Relaxed structures from a DFT study of ZrO2 (P42/nmc); tetragonal structure, in tension along [001]

They can include metastable forms, forms that only their symmetry keeps from distorting, and reference structures, such as a clean host or a free molecule. Many lattices were held, and may come from another functional.

The crystal (ZrO2), relaxed in r2SCAN with its tensile strain held at 1% and its other strains free:
{"group": "P4_2/nmc", "origin": 2, "cell": {"a": 3.598, "c": 5.28}, "sites": [["O", "4d", 0.25, 0.25, 0.4441], ["Zr", "2b", 0.25, 0.75, 0.75]]}

The crystal (ZrO2), relaxed in r2SCAN with its tensile strain held at 2.5% and its other strains free:
{"group": "P4_2/nmc", "origin": 2, "cell": {"a": 3.593, "c": 5.358}, "sites": [["O", "4d", 0.25, 0.25, 0.4399], ["Zr", "2b", 0.25, 0.75, 0.75]]}

The crystal (ZrO2), relaxed in r2SCAN with its tensile strain held at 5% and its other strains free:
{"group": "P4_2/nmc", "origin": 2, "cell": {"a": 3.585, "c": 5.489}, "sites": [["O", "4d", 0.25, 0.25, 0.4335], ["Zr", "2b", 0.25, 0.75, 0.75]]}

The crystal (ZrO2), relaxed in r2SCAN with its tensile strain held at 7.5% and its other strains free:
{"group": "P4_2/nmc", "origin": 2, "cell": {"a": 3.578, "c": 5.62}, "sites": [["O", "4d", 0.25, 0.25, 0.4272], ["Zr", "2b", 0.25, 0.75, 0.75]]}

The crystal (ZrO2), relaxed in r2SCAN with its tensile strain held at 10% and its other strains free:
{"group": "P4_2/nmc", "origin": 2, "cell": {"a": 3.573, "c": 5.75}, "sites": [["O", "4d", 0.25, 0.25, 0.4214], ["Zr", "2b", 0.25, 0.75, 0.75]]}

The crystal (ZrO2), relaxed in r2SCAN with its tensile strain held at 12.5% and its other strains free:
{"group": "P4_2/nmc", "origin": 2, "cell": {"a": 3.567, "c": 5.881}, "sites": [["O", "4d", 0.25, 0.25, 0.4164], ["Zr", "2b", 0.25, 0.75, 0.75]]}

The crystal (ZrO2), relaxed in r2SCAN with its tensile strain held at 15% and its other strains free:
{"group": "P4_2/nmc", "origin": 2, "cell": {"a": 3.562, "c": 6.012}, "sites": [["O", "4d", 0.25, 0.25, 0.411], ["Zr", "2b", 0.25, 0.75, 0.75]]}

The crystal (ZrO2), relaxed in r2SCAN with its tensile strain held at 20% and its other strains free:
{"group": "P4_2/nmc", "origin": 2, "cell": {"a": 3.553, "c": 6.273}, "sites": [["O", "4d", 0.25, 0.25, 0.4024], ["Zr", "2b", 0.25, 0.75, 0.75]]}

The crystal (ZrO2), relaxed in r2SCAN with its tensile strain held at 22.5% and its other strains free:
{"group": "P4_2/nmc", "origin": 2, "cell": {"a": 3.55, "c": 6.404}, "sites": [["O", "4d", 0.25, 0.25, 0.3984], ["Zr", "2b", 0.25, 0.75, 0.75]]}

The crystal (ZrO2), relaxed in r2SCAN with its tensile strain held at 17.5% and its other strains free:
{"group": "P4_2/nmc", "origin": 2, "cell": {"a": 3.558, "c": 6.142}, "sites": [["O", "4d", 0.25, 0.25, 0.4066], ["Zr", "2b", 0.25, 0.75, 0.75]]}

The crystal (ZrO2), relaxed in PBEsol with its tensile strain held at 1% and its other strains free:
{"group": "P4_2/nmc", "origin": 2, "cell": {"a": 3.582, "c": 5.231}, "sites": [["O", "4d", 0.25, 0.25, 0.4484], ["Zr", "2b", 0.25, 0.75, 0.75]]}

The crystal (ZrO2), relaxed in PBEsol with its tensile strain held at 2.5% and its other strains free:
{"group": "P4_2/nmc", "origin": 2, "cell": {"a": 3.576, "c": 5.308}, "sites": [["O", "4d", 0.25, 0.25, 0.4442], ["Zr", "2b", 0.25, 0.75, 0.75]]}

The crystal (ZrO2), relaxed in PBEsol with its tensile strain held at 5% and its other strains free:
{"group": "P4_2/nmc", "origin": 2, "cell": {"a": 3.568, "c": 5.438}, "sites": [["O", "4d", 0.25, 0.25, 0.4374], ["Zr", "2b", 0.25, 0.75, 0.75]]}

The crystal (ZrO2), relaxed in PBEsol with its tensile strain held at 7.5% and its other strains free:
{"group": "P4_2/nmc", "origin": 2, "cell": {"a": 3.562, "c": 5.567}, "sites": [["O", "4d", 0.25, 0.25, 0.4308], ["Zr", "2b", 0.25, 0.75, 0.75]]}

The crystal (ZrO2), relaxed in PBEsol with its tensile strain held at 10% and its other strains free:
{"group": "P4_2/nmc", "origin": 2, "cell": {"a": 3.555, "c": 5.697}, "sites": [["O", "4d", 0.25, 0.25, 0.4247], ["Zr", "2b", 0.25, 0.75, 0.75]]}

The crystal (ZrO2), relaxed in PBEsol with its tensile strain held at 12.5% and its other strains free:
{"group": "P4_2/nmc", "origin": 2, "cell": {"a": 3.55, "c": 5.826}, "sites": [["O", "4d", 0.25, 0.25, 0.4191], ["Zr", "2b", 0.25, 0.75, 0.75]]}

The crystal (ZrO2), relaxed in PBEsol with its tensile strain held at 11.25% and its other strains free:
{"group": "P4_2/nmc", "origin": 2, "cell": {"a": 3.553, "c": 5.761}, "sites": [["O", "4d", 0.25, 0.25, 0.4221], ["Zr", "2b", 0.25, 0.75, 0.75]]}

The crystal (ZrO2), relaxed in PBEsol with its tensile strain held at 20% and its other strains free:
{"group": "P4_2/nmc", "origin": 2, "cell": {"a": 3.537, "c": 6.215}, "sites": [["O", "4d", 0.25, 0.25, 0.4052], ["Zr", "2b", 0.25, 0.75, 0.75]]}

The crystal (ZrO2), relaxed in PBEsol with its tensile strain held at 16.05% and its other strains free:
{"group": "P4_2/nmc", "origin": 2, "cell": {"a": 3.543, "c": 6.01}, "sites": [["O", "4d", 0.25, 0.25, 0.4121], ["Zr", "2b", 0.25, 0.75, 0.75]]}

The crystal (ZrO2), relaxed in PBEsol with its tensile strain held at 15% and its other strains free:
{"group": "P4_2/nmc", "origin": 2, "cell": {"a": 3.545, "c": 5.956}, "sites": [["O", "4d", 0.25, 0.25, 0.4142], ["Zr", "2b", 0.25, 0.75, 0.75]]}

The crystal (ZrO2), relaxed in PBEsol with its tensile strain held at 22.5% and its other strains free:
{"group": "P4_2/nmc", "origin": 2, "cell": {"a": 3.533, "c": 6.344}, "sites": [["O", "4d", 0.25, 0.25, 0.4008], ["Zr", "2b", 0.25, 0.75, 0.75]]}

The crystal (ZrO2), relaxed in PBEsol with its tensile strain held at 17.5% and its other strains free:
{"group": "P4_2/nmc", "origin": 2, "cell": {"a": 3.541, "c": 6.085}, "sites": [["O", "4d", 0.25, 0.25, 0.4094], ["Zr", "2b", 0.25, 0.75, 0.75]]}

The crystal (ZrO2), relaxed in RPBE with its tensile strain held at 1% and its other strains free:
{"group": "P4_2/nmc", "origin": 2, "cell": {"a": 3.643, "c": 5.427}, "sites": [["O", "4d", 0.25, 0.25, 0.4329], ["Zr", "2b", 0.25, 0.75, 0.75]]}

The crystal (ZrO2), relaxed in RPBE with its tensile strain held at 2.5% and its other strains free:
{"group": "P4_2/nmc", "origin": 2, "cell": {"a": 3.639, "c": 5.507}, "sites": [["O", "4d", 0.25, 0.25, 0.4289], ["Zr", "2b", 0.25, 0.75, 0.75]]}

The crystal (ZrO2), relaxed in RPBE with its tensile strain held at 5% and its other strains free:
{"group": "P4_2/nmc", "origin": 2, "cell": {"a": 3.633, "c": 5.642}, "sites": [["O", "4d", 0.25, 0.25, 0.4227], ["Zr", "2b", 0.25, 0.75, 0.75]]}

The crystal (ZrO2), relaxed in RPBE with its tensile strain held at 7.5% and its other strains free:
{"group": "P4_2/nmc", "origin": 2, "cell": {"a": 3.628, "c": 5.776}, "sites": [["O", "4d", 0.25, 0.25, 0.4166], ["Zr", "2b", 0.25, 0.75, 0.75]]}

The crystal (ZrO2), relaxed in RPBE with its tensile strain held at 10% and its other strains free:
{"group": "P4_2/nmc", "origin": 2, "cell": {"a": 3.623, "c": 5.91}, "sites": [["O", "4d", 0.25, 0.25, 0.4111], ["Zr", "2b", 0.25, 0.75, 0.75]]}

The crystal (ZrO2), relaxed in RPBE with its tensile strain held at 12.5% and its other strains free:
{"group": "P4_2/nmc", "origin": 2, "cell": {"a": 3.619, "c": 6.045}, "sites": [["O", "4d", 0.25, 0.25, 0.4061], ["Zr", "2b", 0.25, 0.75, 0.75]]}

The crystal (ZrO2), relaxed in RPBE with its tensile strain held at 17.5% and its other strains free:
{"group": "P4_2/nmc", "origin": 2, "cell": {"a": 3.611, "c": 6.313}, "sites": [["O", "4d", 0.25, 0.25, 0.3974], ["Zr", "2b", 0.25, 0.75, 0.75]]}

The crystal (ZrO2), relaxed in RPBE with its tensile strain held at 15% and its other strains free:
{"group": "P4_2/nmc", "origin": 2, "cell": {"a": 3.615, "c": 6.179}, "sites": [["O", "4d", 0.25, 0.25, 0.4016], ["Zr", "2b", 0.25, 0.75, 0.75]]}
